Relaxed structures from a DFT study of these cases:
- solid In(iPr-amd)3; molecular crystal, 1 formula unit per primitive cell, an ordered model of a disordered crystal
- gaseous In(iPr-amd)3; 1 formula unit per primitive cell, an ordered model of a disordered crystal

They can include metastable forms, forms that only their symmetry keeps from distorting, and reference structures, such as a clean host or a free molecule. Many lattices were held, and may come from another functional.

The crystal (InC24H51N6), relaxed in rev-vdW-DF2 with the lattice free:
{"group": "R3", "cell": {"a": 15.756, "c": 9.754}, "sites": [["C", "9b", 0.0306, 0.1851, 0.9572], ["C", "9b", 0.0449, 0.2871, 0.956], ["C", "9b", 0.0725, 0.863, 0.1594], ["C", "9b", 0.0875, 0.1847, 0.3004], ["C", "9b", 0.1436, 0.6999, 0.8259], ["C", "9b", 0.1508, 0.7146, 0.4178], ["C", "9b", 0.1676, 0.0278, 0.6128], ["C", "9b", 0.2003, 0.4574, 0.4184], ["H", "9b", 0.0047, 0.421, 0.7148], ["H", "9b", 0.0052, 0.4263, 0.5323], ["H", "9b", 0.0224, 0.839, 0.7488], ["H", "9b", 0.0287, 0.2029, 0.3054], ["H", "9b", 0.0444, 0.545, 0.807], ["H", "9b", 0.0478, 0.2022, 0.6098], ["H", "9b", 0.0493, 0.3562, 0.6169], ["H", "9b", 0.0509, 0.9455, 0.3202], ["H", "9b", 0.0839, 0.8594, 0.3828], ["H", "9b", 0.0971, 0.0246, 0.5937], ["H", "9b", 0.1034, 0.7113, 0.91], ["H", "9b", 0.1108, 0.7184, 0.3274], ["H", "9b", 0.1113, 0.7155, 0.5104], ["H", "9b", 0.1211, 0.7179, 0.7284], ["H", "9b", 0.1313, 0.387, 0.434], ["H", "9b", 0.1853, 0.4489, 0.1951], ["H", "9b", 0.1948, 0.1107, 0.1733], ["In", "3a", 0, 0, 0.956], ["N", "9b", 0.0673, 0.152, 0.0529], ["N", "9b", 0.1408, 0.0215, 0.8609]]}

A free molecule (24 C, 51 H, 1 In and 6 N atoms), relaxed in rev-vdW-DF2:
82
pbc="F F F"
H -4.249 1.769 -0.717
H -4.236 0.436 -1.891
H -4.692 0.121 -0.203
H 3.025 -1.971 -2.964
H 3.609 -0.288 -3.03
H 2.229 -0.793 -4.029
H 0.43 0.094 4.755
H 1.75 1.202 4.336
H 2.036 -0.557 4.373
H -2.88 -3.234 -0.206
H -4.237 -2.185 -0.674
H -4.355 -3.185 0.8
H -1.835 -1.194 2.803
H -1.434 -2.632 1.837
H -2.912 -2.626 2.84
H -1.176 2.61 -4.042
H -1.639 0.923 -3.677
H -0.054 1.542 -3.144
H 0.007 3.331 -1.205
H -1.541 3.901 -0.53
H -1.085 4.333 -2.203
H -0.642 -3.395 -0.611
H 1.009 -3.979 -0.939
H -0.354 -4.547 -1.946
H -1.793 -1.821 -2.388
H -0.854 -1.335 -3.825
H -1.408 -3.026 -3.656
H 3.978 2.796 0.188
H 3.16 1.399 0.956
H 2.197 2.748 0.312
H 2.053 3.107 -2.233
H 2.875 1.98 -3.337
H 3.836 3.117 -2.35
H 0.857 -3.54 1.669
H 0.832 -3.052 3.383
H 2.207 -4 2.744
H 3.69 -1.187 0.707
H 2.553 -2.388 0.049
H 3.864 -2.911 1.15
H -2.515 1.33 2.751
H -2.464 3.098 3.016
H -2.116 2.417 1.398
H 0.149 3.704 1.437
H 1.285 3.423 2.78
H -0.233 4.322 3.068
H -3.879 -0.827 1.429
H -2.793 2.48 -2.124
H 1.032 -2.786 -3.107
H 3.939 0.843 -1.344
H 2.838 -1.602 2.994
H -0.422 1.986 3.917
C -2.568 0.423 -0.526
C 1.751 -0.557 -1.941
C 0.895 0.14 2.657
N -2.161 -0.607 0.22
N -1.581 1.207 -0.958
N 0.733 -1.344 -1.598
N 1.851 0.557 -1.211
N 1.25 -0.844 1.832
N 0.106 1.06 2.1
C -4.017 0.701 -0.843
C 2.713 -0.919 -3.046
C 1.311 0.22 4.105
C -3.672 -2.576 0.185
C -2.266 -2.007 2.198
C -1.113 1.808 -3.289
C -1.049 3.535 -1.444
C 0.061 -3.678 -1.411
C -1.025 -2.151 -3.106
C 3.097 2.137 0.141
C 2.943 2.469 -2.353
C 1.485 -3.201 2.509
C 3.137 -2.111 0.939
C -1.991 2.26 2.481
C 0.218 3.483 2.514
C -3.052 -1.441 1.013
C -1.722 2.256 -1.952
C 0.271 -2.492 -2.357
C 3.009 1.438 -1.217
C 2.203 -1.898 2.136
C -0.5 2.164 2.827
In 0.041 0.013 0.081

A free molecule (24 C, 51 H, 1 In and 6 N atoms), relaxed in rev-vdW-DF2:
82
pbc="F F F"
H 3.903 -1.407 -2.472
H 3.537 0.166 -3.226
H 4.481 0.099 -1.726
H -4.311 -1.679 -0.471
H -3.391 -3.198 -0.42
H -3.555 -2.302 -1.952
H 0.195 3.436 3.24
H 0.506 2.017 4.271
H -1.158 2.427 3.788
H 1.665 2.28 -3.547
H 2.126 3.874 -2.882
H 0.615 3.085 -2.354
H 3.048 2.645 0.546
H 1.407 3.205 0.155
H 2.829 4.096 -0.473
H 1.511 -4.012 -3.01
H 1.746 -2.306 -3.482
H 0.248 -2.796 -2.649
H 1.867 -3.452 0.702
H 1.544 -4.67 -0.565
H 0.313 -3.436 -0.167
H -3.068 1.471 -2.506
H -4.115 0.042 -2.347
H -3.573 0.568 -3.962
H -0.628 1.214 -3.185
H 0.047 -0.398 -3.507
H -1.136 0.318 -4.643
H -2.403 -1.867 3.921
H -2.41 -0.371 2.941
H -0.877 -1.215 3.247
H -0.48 -3.54 2.166
H -1.706 -4.221 1.071
H -2.038 -4.114 2.823
H -1.706 2.764 -1.155
H -0.75 4.06 -0.391
H -2.532 4.184 -0.453
H -3.244 1.559 2.127
H -3.233 1.263 0.369
H -3.975 2.757 1.022
H 2.792 2.081 3.205
H 3.791 0.738 3.829
H 3.546 0.935 2.069
H 2.979 -1.667 3.587
H 2.651 -1.437 1.841
H 1.355 -2.005 2.923
H 3.461 2.069 -1.816
H 3.058 -2.881 -1.402
H -2.231 -1.399 -3.237
H -3.241 -2.303 1.628
H -1.703 3.497 1.822
H 1.388 0.176 4.122
C 2.372 -0.247 -1.453
C -2.17 -1.414 -0.54
C 0.016 1.549 2.208
N 1.806 0.925 -1.183
N 1.741 -1.301 -0.922
N -1.589 -0.574 -1.402
N -1.558 -1.51 0.638
N -0.7 1.785 1.108
N 0.831 0.497 2.11
C 3.639 -0.363 -2.267
C -3.421 -2.195 -0.868
C -0.111 2.398 3.449
C 1.663 2.904 -2.64
C 2.428 3.096 -0.242
C 1.336 -2.968 -2.703
C 1.393 -3.619 -0.277
C -3.269 0.465 -2.907
C -0.863 0.215 -3.581
C -1.95 -1.363 3.052
C -1.562 -3.602 1.97
C -1.688 3.488 -0.324
C -3.144 2.043 1.143
C 3.061 1.024 3.054
C 2.227 -1.337 2.854
C 2.411 2.212 -1.493
C 1.969 -2.679 -1.333
C -2.01 -0.407 -2.786
C -2.149 -2.197 1.782
C -1.784 2.746 1.012
C 1.823 0.117 3.101
In 0.105 -0.038 0.022
